Relaxed structures from a DFT study of an interstitial O2 molecule in amorphous In-Ga-Zn oxide (In:Ga:Zn = 5:1:6)

They can include metastable forms and reference structures, such as a clean host or a free molecule. Learned potentials proposed many of the starting structures, and made any amorphous part.

A periodic cell (Ga6In30O92Zn36, net moment 2 μB), relaxed in r2SCAN:
164
Lattice="12.7547 0 0 0 12.7547 0 0 0 12.7547" pbc="T T T"
In 7.583 11.433 0.045
In 1.301 11.602 0.047
Zn 12.453 8.429 0.063
O 7.302 0.747 0.198
In 8.767 2.336 0.231
O 2.024 1.081 0.258
Zn 4.728 10.134 0.377
O 0.921 4.332 0.501
Zn 10.259 6.09 0.475
Zn 9.798 9.508 0.645
In 11.767 3.463 0.729
O 6.893 3.302 0.76
O 3.197 11.369 1.095
Zn 3.056 4.645 1.482
In 6.422 5.205 1.472
O 6.888 7.35 1.489
O 9.142 11.172 1.535
O 9.943 7.752 1.634
O 4.699 1.204 1.732
O 0.358 7.748 1.74
O 3.591 8.604 1.66
O 6.237 10.095 1.681
O 12.743 12.095 1.669
Zn 0.522 5.768 1.809
In 10.578 0.263 1.924
O 12.008 1.96 2.042
In 6.748 1.139 2.152
In 1.208 1.315 2.161
O 11.452 5.154 2.172
O 8.925 1.771 2.337
O 4.737 4.838 2.637
O 8.145 5.078 2.709
In 5.374 8.472 2.726
O 2.332 2.966 2.764
O 2.157 5.812 2.83
Zn 7.779 10.513 2.884
Ga 2.992 11.152 2.887
In 8.4 7.122 3.068
In 2.05 7.94 3.114
In 11.522 7.875 3.12
In 4.359 2.678 3.357
O 1.68 9.998 3.496
O 7.192 12.286 3.512
In 12.681 11.265 3.597
O 1.961 12.634 3.589
O 6.41 2.573 3.658
O 11.197 9.797 3.682
In 8.34 3.269 3.783
O 10.708 12.538 3.912
Ga 11.187 4.947 4.033
O 4.405 10.728 3.964
Zn 1.754 4.271 4.118
O 6.304 7.014 4.058
O 8.167 9.009 4.165
O 10.24 6.617 4.271
O 3.754 7.856 4.393
Zn 8.755 0.104 4.545
O 0.01 1.359 4.47
In 4.552 5.854 4.611
O 0.378 7.667 4.57
Zn 5.536 12.233 4.571
O 4.287 1.088 4.804
O 10.053 3.771 4.783
O 0.101 4.845 4.823
O 12.235 2.371 4.866
O 3.547 4.08 5.012
Zn 9.731 9.908 5.018
Ga 2.623 0.436 5.254
O 8.368 1.758 5.519
In 3.506 9.663 5.628
Zn 12.706 9.245 5.654
O 12.715 11.269 5.744
In 6.692 7.91 5.896
Zn 11.075 12.285 5.874
Zn 0.464 6.346 6.045
O 9.238 11.54 5.976
O 1.879 1.782 6.222
Zn 10.079 7.105 6.186
Zn 10.027 2.425 6.302
O 10.846 8.909 6.334
O 5.514 9.514 6.272
O 2.999 11.731 6.391
O 6.215 12.475 6.372
Zn 3.47 2.856 6.531
O 1.696 9.261 6.634
O 5.112 6.445 6.682
In 6.681 1.758 6.849
O 8.233 6.872 6.838
O 6.541 3.825 6.884
O 11.232 1.086 6.969
O 11.527 6.204 7.054
Zn 8.158 4.839 7.252
Zn 1.26 11.244 7.348
Zn 7.825 11.739 7.286
Zn 0.342 1.791 7.408
Zn 4.512 12.468 7.389
O 9.684 3.784 7.63
O 1.743 6.53 7.583
Zn 3.594 7.163 7.736
O 4.645 1.617 7.81
Ga 11.219 4.69 7.96
O 3.454 3.945 8.127
O 0.015 3.627 8.168
Zn 10.889 9.031 8.205
Zn 5.744 9.834 8.18
In 5.46 4.938 8.323
Zn 1.155 8.346 8.309
O 0.553 0.061 8.371
O 7.608 10.184 8.365
Zn 1.76 4.785 8.538
O 7.459 0.669 8.556
O 4.028 8.889 8.608
Zn 11.312 12.608 8.58
Zn 8.009 7.234 8.907
O 4.833 11.442 9.01
O 7.561 5.347 9.122
O 1.393 10.257 9.164
O 10.768 10.806 9.168
Ga 3.982 2.436 9.361
O 9.624 8.146 9.418
O 12.329 8.259 9.406
O 4.28 6.321 9.481
O 10.648 1.178 9.832
O 10.905 5.048 9.813
Zn 8.767 1.088 9.915
Zn 1.55 0.208 9.994
O 2.343 1.978 10.022
Zn 12.363 3.697 10.141
O 5.088 3.788 10.12
Zn 4.986 7.991 10.148
In 8.797 10.009 10.103
In 3.283 10.351 10.051
O 6.851 8.171 10.158
In 6.207 12.484 10.158
Zn 10.982 7.079 10.413
O 1.399 4.604 10.461
In 12.422 10.171 10.466
In 8.951 4.625 10.614
O 8.176 11.966 10.757
O 4.969 1.295 10.893
O 8.075 2.726 10.921
O 2.756 12 11.197
O 12.722 12.239 11.226
In 4.068 5.412 11.347
Ga 11.52 0.871 11.395
O 4.135 9.085 11.531
O 12.485 2.467 11.612
In 6.005 2.902 11.746
O 9.008 6.404 11.725
Zn 0.869 5.867 11.802
In 1.9 2.898 11.866
O 11.134 9.567 12.021
O 11.912 6.642 12.104
In 7.3 7.535 12.131
O 8.231 9.484 12.136
O 1.198 9.571 12.139
O 5.557 11.578 12.052
O 5.951 5.804 12.204
O 2.599 6.476 12.384
O 3.739 3.724 12.598
O 9.99 4.049 12.634
In 4.077 0.316 12.681
O 10.287 0.861 12.717
Zn 2.687 8.35 12.667

A periodic cell (Ga6In30O92Zn36, net moment 2 μB), relaxed in HSE06:
164
Lattice="12.7547 0 0 0 12.7547 0 0 0 12.7547" pbc="T T T"
In 7.625 11.479 0.018
In 1.314 11.595 0.048
Zn 12.464 8.431 0.065
O 7.325 0.79 0.187
O 2.038 1.084 0.249
In 8.791 2.365 0.239
Zn 4.749 10.164 0.381
O 0.918 4.346 0.499
Zn 10.277 6.102 0.462
Zn 9.792 9.511 0.634
O 6.921 3.354 0.697
In 11.787 3.468 0.742
O 3.204 11.375 1.105
Zn 3.046 4.62 1.497
In 6.418 5.21 1.466
O 6.909 7.345 1.491
O 9.117 11.177 1.518
O 9.952 7.755 1.637
O 4.723 1.227 1.699
O 3.567 8.569 1.688
O 6.195 10.054 1.716
O 0.006 12.093 1.667
Zn 0.519 5.773 1.815
O 0.345 7.745 1.756
In 10.59 0.291 1.925
O 12.044 1.951 2.023
In 6.758 1.143 2.135
In 1.235 1.3 2.143
O 11.458 5.141 2.182
O 8.931 1.792 2.326
O 4.738 4.841 2.631
O 8.115 5.091 2.729
In 5.362 8.414 2.693
O 2.342 2.95 2.765
O 2.154 5.81 2.836
Zn 7.747 10.506 2.861
Ga 2.98 11.146 2.893
In 8.405 7.126 3.057
In 2.035 7.937 3.132
In 11.518 7.878 3.127
In 4.37 2.68 3.347
O 1.657 9.999 3.464
O 7.175 12.296 3.489
O 6.419 2.592 3.601
In 12.674 11.256 3.577
O 1.969 12.644 3.584
O 11.204 9.792 3.686
In 8.338 3.277 3.77
O 10.686 12.533 3.885
Ga 11.188 4.948 4.04
O 4.368 10.755 4.001
Zn 1.756 4.263 4.119
O 6.268 7.01 4.053
O 8.169 8.996 4.137
O 10.242 6.617 4.265
O 3.724 7.847 4.416
Zn 8.733 0.104 4.539
O 0.001 1.333 4.478
In 4.522 5.855 4.599
O 0.369 7.67 4.575
Zn 5.531 12.249 4.569
O 4.291 1.107 4.791
O 12.218 2.349 4.773
O 10.048 3.762 4.76
O 0.1 4.841 4.826
O 3.555 4.079 5.005
Zn 9.719 9.893 5.01
Ga 2.636 0.443 5.244
O 8.341 1.761 5.514
Zn 12.698 9.258 5.644
In 3.508 9.664 5.634
O 12.708 11.276 5.717
Zn 11.062 12.284 5.848
In 6.649 7.857 5.898
O 9.225 11.535 5.957
Zn 0.451 6.344 6.051
O 1.879 1.79 6.2
Zn 10.07 7.108 6.183
Zn 10.005 2.421 6.297
O 10.837 8.911 6.341
O 5.497 9.462 6.303
O 3.001 11.749 6.391
O 6.212 12.479 6.376
Zn 3.471 2.861 6.536
O 1.698 9.284 6.63
O 5.106 6.407 6.68
O 8.214 6.877 6.838
In 6.687 1.746 6.879
O 6.542 3.801 6.93
O 11.228 1.08 6.951
O 11.513 6.2 7.056
Zn 8.15 4.838 7.272
Zn 1.263 11.254 7.336
Zn 7.821 11.724 7.278
Zn 0.342 1.787 7.393
Zn 4.512 12.467 7.398
O 9.687 3.789 7.612
O 1.744 6.534 7.596
O 4.647 1.616 7.818
Zn 3.608 7.133 7.759
Ga 11.217 4.686 7.956
O 3.459 3.936 8.144
O 0.002 3.622 8.165
Zn 10.883 9.048 8.212
Zn 5.731 9.813 8.201
In 5.465 4.917 8.346
Zn 1.177 8.363 8.313
O 0.565 0.067 8.371
O 7.585 10.216 8.412
Zn 1.758 4.781 8.548
O 7.457 0.667 8.569
O 4.01 8.865 8.648
Zn 11.332 12.622 8.588
Zn 8.004 7.238 8.923
O 4.823 11.431 9.02
O 7.568 5.346 9.137
O 1.397 10.271 9.178
O 10.772 10.814 9.183
Ga 3.991 2.432 9.368
O 9.62 8.156 9.429
O 12.335 8.283 9.396
O 4.302 6.289 9.498
O 10.66 1.169 9.85
O 10.893 5.046 9.807
Zn 8.777 1.091 9.918
Zn 1.554 0.207 10.007
O 2.367 1.967 10.046
Zn 12.345 3.679 10.138
O 5.106 3.767 10.141
In 8.806 10.017 10.106
In 3.277 10.345 10.062
In 6.212 12.454 10.145
Zn 4.966 7.973 10.185
O 6.834 8.16 10.168
Zn 11.012 7.084 10.384
O 1.365 4.579 10.455
In 12.425 10.176 10.473
In 8.957 4.64 10.621
O 8.181 11.975 10.751
O 4.994 1.27 10.887
O 8.117 2.737 10.917
O 2.768 11.991 11.209
O 12.732 12.238 11.238
Ga 11.53 0.868 11.412
In 4.087 5.396 11.368
O 4.145 9.117 11.548
O 12.488 2.463 11.624
In 6.063 2.84 11.714
O 8.982 6.387 11.749
Zn 0.877 5.865 11.786
In 1.893 2.904 11.862
O 11.151 9.585 12.034
O 11.919 6.655 12.088
In 7.304 7.547 12.133
O 8.224 9.502 12.123
O 1.202 9.579 12.145
O 5.597 11.606 12.076
O 5.913 5.88 12.238
O 2.6 6.503 12.31
O 3.705 3.735 12.596
O 10.024 4.048 12.637
In 4.079 0.318 12.675
O 10.291 0.865 12.727
Zn 2.706 8.356 12.676

A periodic cell (Ga6In30O92Zn36, charge -1, net moment 1 μB), relaxed in r2SCAN:
164
Lattice="12.7547 0 0 0 12.7547 0 0 0 12.7547" pbc="T T T"
In 1.296 11.59 0.014
O 7.283 0.835 0.105
Zn 12.449 8.425 0.051
O 2.009 1.026 0.233
In 8.785 2.409 0.217
Zn 4.779 10.161 0.262
O 0.891 4.302 0.485
Zn 10.235 6.07 0.454
O 6.92 3.422 0.577
Zn 9.8 9.503 0.617
In 11.769 3.407 0.768
O 3.221 11.315 1.045
In 6.385 5.275 1.348
O 6.896 7.43 1.425
O 9.186 11.233 1.449
Zn 3.033 4.607 1.486
O 4.727 1.175 1.577
O 9.96 7.746 1.583
O 6.274 10.222 1.562
O 12.714 12.077 1.617
O 0.365 7.725 1.727
O 3.56 8.575 1.749
Zn 0.517 5.747 1.776
In 10.59 0.295 1.92
In 6.755 1.055 2.097
In 1.215 1.267 2.145
O 12.038 1.967 2.172
O 11.462 5.139 2.179
O 8.901 1.767 2.283
O 8.152 5.104 2.54
O 4.752 4.826 2.569
O 2.346 2.905 2.733
In 5.424 8.622 2.652
O 2.115 5.717 2.845
Zn 7.874 10.52 2.793
Ga 2.99 11.005 2.824
In 8.38 7.127 3.012
In 11.503 7.822 3.1
In 2.038 7.835 3.175
In 4.368 2.621 3.274
O 6.397 2.493 3.529
O 1.659 9.922 3.485
In 12.685 11.234 3.546
O 7.212 12.242 3.477
O 1.927 12.547 3.521
O 11.21 9.766 3.63
In 8.281 3.307 3.724
O 4.438 10.554 3.888
O 10.726 12.549 3.897
Ga 11.21 4.884 4.034
O 6.198 7.213 3.975
O 8.255 9.038 3.987
Zn 1.749 4.151 4.148
O 10.218 6.559 4.263
Zn 8.763 0.089 4.528
Zn 5.54 12.11 4.511
O 10.111 3.595 4.616
In 4.616 5.787 4.553
O 0.332 7.576 4.558
O 3.566 7.678 4.606
O 4.302 0.953 4.656
O 0.087 4.679 4.886
O 6.89 4.767 4.911
O 3.6 3.994 4.958
Zn 9.743 9.835 4.998
Ga 2.623 0.388 5.154
O 8.315 1.732 5.477
Zn 12.739 9.207 5.606
In 3.506 9.56 5.637
O 7.625 5.589 5.662
O 12.737 11.249 5.686
Zn 11.09 12.226 5.827
O 1.804 1.811 5.946
In 6.631 7.777 5.932
O 9.234 11.487 5.947
Zn 0.429 6.26 6.028
Zn 10.064 2.353 6.141
Zn 10.013 7.133 6.164
O 10.923 8.916 6.305
O 5.483 9.432 6.348
O 2.973 11.674 6.276
O 6.19 12.332 6.332
Zn 3.435 2.81 6.496
O 1.674 9.239 6.632
O 5.103 6.347 6.709
O 11.289 1.069 6.841
In 6.624 1.599 6.799
O 11.448 6.157 6.991
O 8.359 7.711 6.984
Zn 0.353 1.805 7.232
O 6.484 3.573 7.19
Zn 7.844 11.65 7.248
Zn 8.161 4.491 7.336
Zn 1.256 11.223 7.289
Zn 4.462 12.339 7.338
O 9.777 3.613 7.593
O 1.698 6.466 7.564
O 4.526 1.494 7.708
Zn 3.557 7.075 7.68
Ga 11.232 4.64 7.912
O 0.034 3.594 8.138
O 3.444 3.853 8.117
Zn 10.871 8.988 8.17
O 0.62 0.098 8.273
Zn 1.16 8.309 8.279
Zn 5.702 9.705 8.25
In 5.436 4.899 8.372
O 7.504 0.629 8.494
Zn 1.778 4.734 8.54
Zn 11.391 12.642 8.508
O 3.932 8.773 8.635
O 7.398 10.512 8.72
Zn 8.015 7.343 8.867
O 7.638 5.407 9.01
O 4.724 11.358 8.966
O 1.368 10.276 9.126
O 10.821 10.828 9.094
Ga 4.022 2.331 9.325
O 12.339 8.238 9.372
O 4.176 6.215 9.479
O 9.646 8.223 9.502
Zn 8.809 1.118 9.836
O 10.702 1.181 9.768
O 10.907 5.045 9.763
Zn 1.558 0.187 9.936
O 2.384 1.929 10.044
In 3.236 10.28 10.042
In 6.326 12.255 9.971
Zn 12.351 3.669 10.113
O 6.737 8.15 10.076
In 8.959 10.129 10.144
O 5.091 3.712 10.151
Zn 4.881 7.86 10.186
Zn 11.003 7.077 10.385
In 12.437 10.153 10.429
O 1.383 4.574 10.453
In 8.953 4.666 10.577
O 5.039 1.155 10.71
O 8.163 2.736 10.845
O 8.334 12.071 10.802
O 2.743 11.96 11.166
O 12.724 12.23 11.175
Ga 11.527 0.866 11.353
In 4.022 5.315 11.36
O 4.108 9.049 11.547
O 12.487 2.456 11.599
In 6.104 2.671 11.648
O 8.95 6.4 11.72
Zn 0.847 5.843 11.79
In 1.878 2.862 11.856
O 5.618 11.559 11.925
O 11.138 9.593 11.987
O 11.897 6.648 12.081
In 7.275 7.607 12.056
O 1.204 9.55 12.121
O 8.241 9.523 12.091
O 5.83 5.989 12.159
O 2.569 6.458 12.381
In 4.081 0.276 12.55
O 3.683 3.676 12.619
O 10.047 4.08 12.614
O 10.356 0.976 12.729
Zn 2.693 8.32 12.736
In 7.607 11.493 12.747

A periodic cell (Ga6In30O92Zn36, charge -1, net moment 1 μB), relaxed in HSE06:
164
Lattice="12.7547 0 0 0 12.7547 0 0 0 12.7547" pbc="T T T"
In 1.309 11.59 0.017
O 7.31 0.85 0.1
Zn 12.47 8.423 0.053
O 2.016 1.033 0.233
In 8.802 2.421 0.221
Zn 4.787 10.202 0.259
Zn 10.259 6.078 0.442
O 6.945 3.455 0.515
O 0.888 4.315 0.482
Zn 9.803 9.506 0.601
In 11.784 3.416 0.774
O 3.223 11.321 1.056
In 6.39 5.263 1.351
O 6.917 7.417 1.427
O 9.172 11.235 1.431
Zn 3.027 4.592 1.502
O 4.743 1.185 1.555
O 9.976 7.749 1.585
O 6.262 10.193 1.565
O 12.73 12.076 1.618
O 0.359 7.723 1.744
Zn 0.517 5.752 1.783
O 3.556 8.543 1.78
In 10.596 0.316 1.916
In 6.759 1.056 2.077
In 1.229 1.26 2.137
O 12.06 1.96 2.146
O 11.468 5.128 2.182
O 8.904 1.779 2.272
O 8.139 5.114 2.548
O 4.755 4.832 2.567
In 5.439 8.581 2.605
O 2.356 2.889 2.737
Zn 7.857 10.522 2.771
Ga 2.986 11.005 2.83
O 2.114 5.717 2.852
In 8.397 7.127 2.996
In 11.503 7.83 3.106
In 2.027 7.832 3.194
In 4.376 2.622 3.272
O 6.404 2.515 3.466
O 1.649 9.922 3.466
In 12.689 11.23 3.531
O 7.194 12.25 3.456
O 1.929 12.553 3.519
O 11.228 9.765 3.642
In 8.278 3.313 3.707
O 8.267 9.029 3.95
O 4.414 10.563 3.908
O 10.701 12.547 3.869
Ga 11.208 4.884 4.031
O 6.159 7.22 3.985
Zn 1.75 4.142 4.147
O 10.223 6.559 4.255
Zn 8.738 0.093 4.521
In 4.584 5.794 4.545
Zn 5.531 12.118 4.509
O 4.302 0.967 4.645
O 10.107 3.587 4.585
O 0.321 7.584 4.563
O 3.508 7.653 4.659
O 0.084 4.686 4.879
O 6.864 4.755 4.921
O 3.607 3.994 4.953
Zn 9.735 9.834 4.989
Ga 2.628 0.394 5.145
O 8.292 1.737 5.475
Zn 12.723 9.223 5.598
In 3.494 9.559 5.628
O 7.587 5.554 5.655
O 12.732 11.263 5.66
Zn 11.083 12.24 5.791
O 1.813 1.81 5.947
In 6.594 7.745 5.941
O 9.223 11.49 5.931
Zn 0.418 6.265 6.034
Zn 10.053 2.354 6.125
Zn 10.008 7.138 6.161
O 10.907 8.921 6.311
O 2.977 11.688 6.271
O 6.185 12.34 6.334
O 5.45 9.392 6.365
Zn 3.44 2.814 6.501
O 1.667 9.267 6.632
O 5.097 6.321 6.717
O 11.279 1.062 6.833
In 6.634 1.59 6.828
O 11.44 6.16 6.997
O 8.324 7.678 6.971
Zn 0.345 1.799 7.217
O 6.481 3.549 7.24
Zn 7.835 11.639 7.241
Zn 1.258 11.234 7.278
Zn 4.459 12.344 7.345
Zn 8.149 4.471 7.37
O 9.786 3.624 7.563
O 1.698 6.475 7.58
O 4.531 1.496 7.721
Zn 3.566 7.058 7.701
Ga 11.231 4.641 7.91
O 0.024 3.592 8.132
O 3.444 3.849 8.129
Zn 10.876 9.008 8.179
O 0.623 0.1 8.274
Zn 1.181 8.328 8.287
Zn 5.679 9.703 8.255
In 5.431 4.885 8.387
O 7.503 0.615 8.506
Zn 1.772 4.733 8.546
Zn 11.401 12.648 8.517
O 3.913 8.761 8.673
O 7.39 10.501 8.715
Zn 8.014 7.335 8.869
O 7.644 5.398 9.034
O 4.72 11.355 8.976
O 1.372 10.293 9.147
O 10.815 10.831 9.114
Ga 4.026 2.333 9.333
O 12.346 8.263 9.368
O 4.203 6.199 9.499
O 9.643 8.223 9.501
Zn 8.818 1.103 9.843
O 10.711 1.168 9.786
O 10.896 5.039 9.758
Zn 1.558 0.187 9.945
In 6.321 12.245 9.968
O 2.404 1.92 10.069
Zn 12.337 3.653 10.108
O 6.737 8.136 10.091
In 8.942 10.117 10.131
In 3.232 10.283 10.056
O 5.098 3.703 10.167
Zn 4.878 7.861 10.211
O 1.354 4.553 10.448
Zn 11.029 7.082 10.362
In 12.437 10.161 10.438
In 8.961 4.671 10.587
O 5.058 1.152 10.713
O 8.199 2.739 10.838
O 8.323 12.055 10.787
O 2.757 11.96 11.179
O 12.733 12.231 11.187
Ga 11.536 0.863 11.37
In 4.044 5.313 11.38
O 12.488 2.452 11.609
In 6.159 2.649 11.608
O 4.117 9.078 11.558
O 8.938 6.38 11.74
Zn 0.862 5.84 11.778
In 1.871 2.869 11.853
O 5.643 11.59 11.939
O 11.163 9.599 11.999
O 11.91 6.657 12.067
In 7.286 7.6 12.058
O 8.24 9.524 12.078
O 1.214 9.562 12.133
O 5.812 6.026 12.195
O 2.576 6.484 12.325
In 4.081 0.293 12.545
O 3.648 3.696 12.617
O 10.07 4.07 12.618
O 10.352 0.965 12.731
Zn 2.715 8.328 12.748
In 7.632 11.509 12.727

A periodic cell (Ga6In30O92Zn36, charge -2), relaxed in r2SCAN:
164
Lattice="12.7547 0 0 0 12.7547 0 0 0 12.7547" pbc="T T T"
Zn 2.672 8.328 0.001
In 7.606 11.505 0.002
In 1.295 11.592 0.017
O 7.287 0.853 0.103
Zn 12.419 8.424 0.054
O 2.009 1.02 0.236
In 8.779 2.451 0.235
Zn 4.784 10.163 0.264
O 0.881 4.302 0.466
Zn 10.15 6.044 0.494
O 6.899 3.443 0.554
Zn 9.785 9.493 0.623
In 11.764 3.412 0.767
O 3.221 11.31 1.053
In 6.396 5.306 1.32
O 6.889 7.457 1.412
O 9.189 11.241 1.445
Zn 3.041 4.59 1.505
O 4.743 1.166 1.566
O 9.958 7.754 1.587
O 6.274 10.247 1.566
O 12.715 12.087 1.616
Zn 0.51 5.764 1.739
O 0.379 7.738 1.723
O 3.553 8.584 1.763
In 10.572 0.332 1.933
In 6.778 1.066 2.105
In 1.216 1.257 2.152
O 12.045 1.974 2.174
O 11.47 5.132 2.174
O 8.891 1.813 2.295
O 8.257 5.138 2.374
O 4.771 4.826 2.549
In 5.427 8.632 2.65
O 2.346 2.896 2.734
O 2.096 5.703 2.82
Zn 7.89 10.519 2.798
Ga 2.994 10.967 2.831
In 8.366 7.107 3.058
In 11.515 7.824 3.09
In 2.065 7.803 3.21
In 4.365 2.602 3.27
O 6.384 2.481 3.531
O 1.65 9.9 3.479
In 12.693 11.236 3.541
O 7.223 12.242 3.478
O 1.93 12.527 3.524
O 11.236 9.763 3.646
In 8.2 3.45 3.753
O 4.445 10.527 3.904
O 10.727 12.551 3.895
Ga 11.213 4.872 4.026
O 6.226 7.262 3.965
O 8.301 9.049 3.976
Zn 1.769 4.174 4.148
O 10.255 6.562 4.253
Zn 8.762 0.116 4.538
Zn 5.549 12.102 4.508
O 4.299 0.926 4.645
O 10.085 3.603 4.598
In 4.784 5.7 4.587
O 0.346 7.562 4.558
O 3.601 7.622 4.632
O 0.089 4.661 4.886
O 6.835 4.769 4.853
O 3.61 3.975 4.95
Zn 9.761 9.835 5.017
Ga 2.628 0.359 5.162
O 8.298 1.739 5.485
O 7.709 5.711 5.599
Zn 0 9.207 5.593
In 3.557 9.503 5.671
O 12.745 11.264 5.684
Zn 11.097 12.249 5.822
O 9.246 11.496 5.948
O 1.809 1.784 5.95
Zn 0.418 6.247 6.029
In 6.68 7.708 5.958
Zn 10.002 7.123 6.146
Zn 10.02 2.392 6.156
O 10.951 8.911 6.308
O 2.992 11.647 6.282
O 6.201 12.322 6.331
O 5.524 9.374 6.401
Zn 3.441 2.796 6.491
O 1.686 9.231 6.628
O 11.267 1.096 6.839
In 6.632 1.599 6.811
O 5.123 6.325 6.752
O 11.443 6.16 6.993
O 8.413 7.812 7.016
Zn 0.342 1.809 7.217
Zn 8.107 4.623 7.189
Zn 7.849 11.631 7.246
O 6.522 3.528 7.329
Zn 1.265 11.218 7.281
Zn 4.485 12.306 7.344
O 9.704 3.672 7.587
O 1.692 6.452 7.564
O 4.515 1.466 7.707
Zn 3.557 7.04 7.675
Ga 11.196 4.64 7.904
O 0.006 3.591 8.13
O 3.438 3.832 8.117
Zn 10.865 8.964 8.171
O 0.614 0.1 8.263
Zn 1.172 8.303 8.275
Zn 5.748 9.629 8.311
In 5.458 4.893 8.408
O 7.511 0.608 8.499
Zn 1.771 4.719 8.534
Zn 11.388 12.648 8.499
O 3.898 8.745 8.646
O 7.432 10.515 8.743
Zn 8.019 7.376 8.875
O 7.632 5.453 8.993
O 4.751 11.314 8.966
O 1.369 10.288 9.123
O 10.837 10.828 9.087
Ga 4.019 2.32 9.318
O 12.35 8.232 9.375
O 4.149 6.187 9.486
O 9.654 8.23 9.536
Zn 8.803 1.133 9.834
O 10.699 1.178 9.768
O 10.901 5.048 9.76
Zn 1.549 0.18 9.931
O 6.681 8.18 10.042
In 3.241 10.275 10.035
In 6.345 12.232 9.966
O 2.384 1.916 10.051
Zn 12.333 3.664 10.105
O 5.069 3.699 10.178
Zn 4.829 7.826 10.215
In 9.004 10.155 10.165
O 1.368 4.565 10.445
Zn 11.004 7.071 10.397
In 12.444 10.149 10.427
In 8.928 4.676 10.527
O 5.041 1.132 10.695
O 8.165 2.743 10.843
O 8.352 12.084 10.822
O 2.742 11.953 11.164
O 12.719 12.232 11.176
Ga 11.515 0.864 11.358
In 3.992 5.298 11.37
O 12.482 2.45 11.591
In 6.114 2.639 11.637
O 4.093 9.053 11.561
O 8.903 6.385 11.722
Zn 0.82 5.844 11.772
In 1.864 2.856 11.855
O 5.624 11.557 11.923
In 7.251 7.628 12.036
O 11.118 9.608 11.976
O 5.788 6.035 12.145
O 11.873 6.647 12.096
O 8.23 9.53 12.086
O 1.182 9.554 12.126
O 2.538 6.48 12.345
In 4.082 0.271 12.547
O 3.657 3.67 12.632
O 10.058 4.085 12.59
O 10.35 0.999 12.737

A periodic cell (Ga6In30O92Zn36, charge -2), relaxed in HSE06:
164
Lattice="12.7547 0 0 0 12.7547 0 0 0 12.7547" pbc="T T T"
Zn 2.688 8.34 0.02
Zn 12.407 8.449 0.021
In 1.334 11.622 0.041
O 7.318 0.902 0.095
In 8.798 2.515 0.249
O 2.022 1.033 0.267
Zn 4.8 10.216 0.276
O 6.92 3.517 0.449
Zn 10.153 6.11 0.391
O 0.88 4.35 0.454
Zn 9.754 9.482 0.592
In 11.782 3.46 0.78
O 3.24 11.307 1.1
In 6.375 5.32 1.289
O 6.875 7.456 1.397
O 9.17 11.232 1.408
O 4.768 1.175 1.549
Zn 3.017 4.564 1.527
O 9.967 7.756 1.553
O 6.245 10.222 1.599
O 12.745 12.105 1.638
Zn 0.506 5.793 1.745
O 0.356 7.757 1.713
O 3.53 8.535 1.806
In 10.59 0.399 1.936
In 6.793 1.077 2.088
In 1.229 1.248 2.171
O 12.075 1.998 2.152
O 11.48 5.139 2.189
O 8.889 1.853 2.282
O 8.193 5.161 2.393
O 4.765 4.846 2.53
In 5.421 8.592 2.621
O 2.354 2.885 2.74
O 2.083 5.706 2.834
Zn 7.866 10.53 2.767
Ga 3.01 10.957 2.873
In 8.359 7.127 3.023
In 11.503 7.829 3.083
In 2.05 7.797 3.244
In 4.364 2.591 3.272
O 6.38 2.52 3.453
O 1.653 9.894 3.488
In 12.706 11.211 3.523
O 7.207 12.26 3.455
O 1.965 12.527 3.537
O 11.238 9.77 3.606
In 8.166 3.486 3.747
O 8.321 9.054 3.914
O 10.686 12.558 3.854
Ga 11.193 4.882 4.024
O 6.194 7.285 3.995
O 4.434 10.506 3.979
Zn 1.758 4.162 4.158
O 10.234 6.578 4.233
Zn 8.742 0.124 4.529
Zn 5.56 12.099 4.526
O 10.045 3.621 4.577
In 4.761 5.685 4.564
O 0.321 7.569 4.556
O 4.331 0.933 4.658
O 3.548 7.597 4.701
O 3.617 3.956 4.937
O 0.064 4.651 4.881
O 6.804 4.763 4.875
Zn 9.764 9.848 4.975
Ga 2.663 0.351 5.174
O 8.248 1.73 5.49
O 7.658 5.672 5.616
Zn 12.75 9.207 5.615
O 12.737 11.278 5.645
In 3.518 9.483 5.717
Zn 11.104 12.281 5.77
O 1.826 1.791 5.908
O 9.259 11.503 5.918
Zn 0.388 6.241 6.03
In 6.604 7.626 6.006
Zn 9.977 2.403 6.133
Zn 9.97 7.154 6.134
O 10.928 8.925 6.29
O 3.014 11.654 6.307
O 6.227 12.255 6.359
Zn 3.463 2.765 6.485
O 5.1 6.22 6.745
O 5.377 9.179 6.663
O 1.647 9.283 6.673
O 11.241 1.117 6.795
In 6.628 1.543 6.851
O 11.398 6.171 6.985
O 8.353 7.814 7
Zn 0.327 1.847 7.148
Zn 8.09 4.593 7.201
Zn 1.247 11.271 7.271
Zn 7.923 11.634 7.268
O 6.528 3.468 7.36
Zn 4.531 12.202 7.401
O 1.677 6.368 7.522
O 9.703 3.672 7.577
O 4.532 1.381 7.734
Zn 3.548 6.92 7.651
Ga 11.184 4.646 7.886
O 12.734 3.596 8.109
O 3.444 3.752 8.13
O 0.602 0.198 8.209
Zn 10.929 9.029 8.154
In 5.47 4.824 8.423
Zn 1.376 8.287 8.369
O 7.53 0.587 8.527
Zn 1.772 4.668 8.516
Zn 5.984 9.532 8.453
Zn 11.418 12.715 8.487
O 7.598 10.539 8.794
Zn 8.053 7.377 8.88
O 3.334 8.542 8.853
O 7.638 5.456 8.992
O 4.844 11.133 8.999
O 10.892 10.868 9.084
O 1.392 10.64 9.209
Ga 4.026 2.261 9.33
O 12.452 8.335 9.333
O 4.185 6.094 9.468
O 9.7 8.235 9.504
O 10.9 5.065 9.742
O 10.729 1.197 9.791
Zn 1.547 0.099 9.899
Zn 8.836 1.131 9.852
O 6.527 8.172 9.9
In 6.398 12.182 9.976
O 2.417 1.841 10.098
Zn 12.319 3.644 10.083
In 3.236 10.285 10.084
O 5.076 3.644 10.197
Zn 4.651 7.795 10.209
In 9.153 10.174 10.227
Zn 11.122 7.095 10.272
O 1.352 4.521 10.427
In 12.488 10.21 10.43
In 8.936 4.704 10.514
O 5.096 1.085 10.678
O 8.227 2.762 10.83
O 8.409 12.091 10.847
O 2.806 11.96 11.232
O 12.736 12.266 11.228
Ga 11.531 0.888 11.388
In 3.991 5.259 11.364
O 12.476 2.479 11.615
In 6.199 2.582 11.579
O 4.124 9.083 11.599
Zn 0.836 5.838 11.738
O 8.795 6.385 11.708
In 1.849 2.839 11.844
O 11.07 9.64 11.902
O 5.685 11.584 11.95
O 11.883 6.69 12.025
In 7.171 7.654 11.983
O 8.182 9.513 12.042
O 5.721 6.111 12.144
O 1.167 9.593 12.142
O 2.545 6.536 12.213
In 4.102 0.293 12.55
O 3.602 3.685 12.634
O 10.084 4.131 12.594
In 7.646 11.543 12.742
O 10.348 1.032 12.751
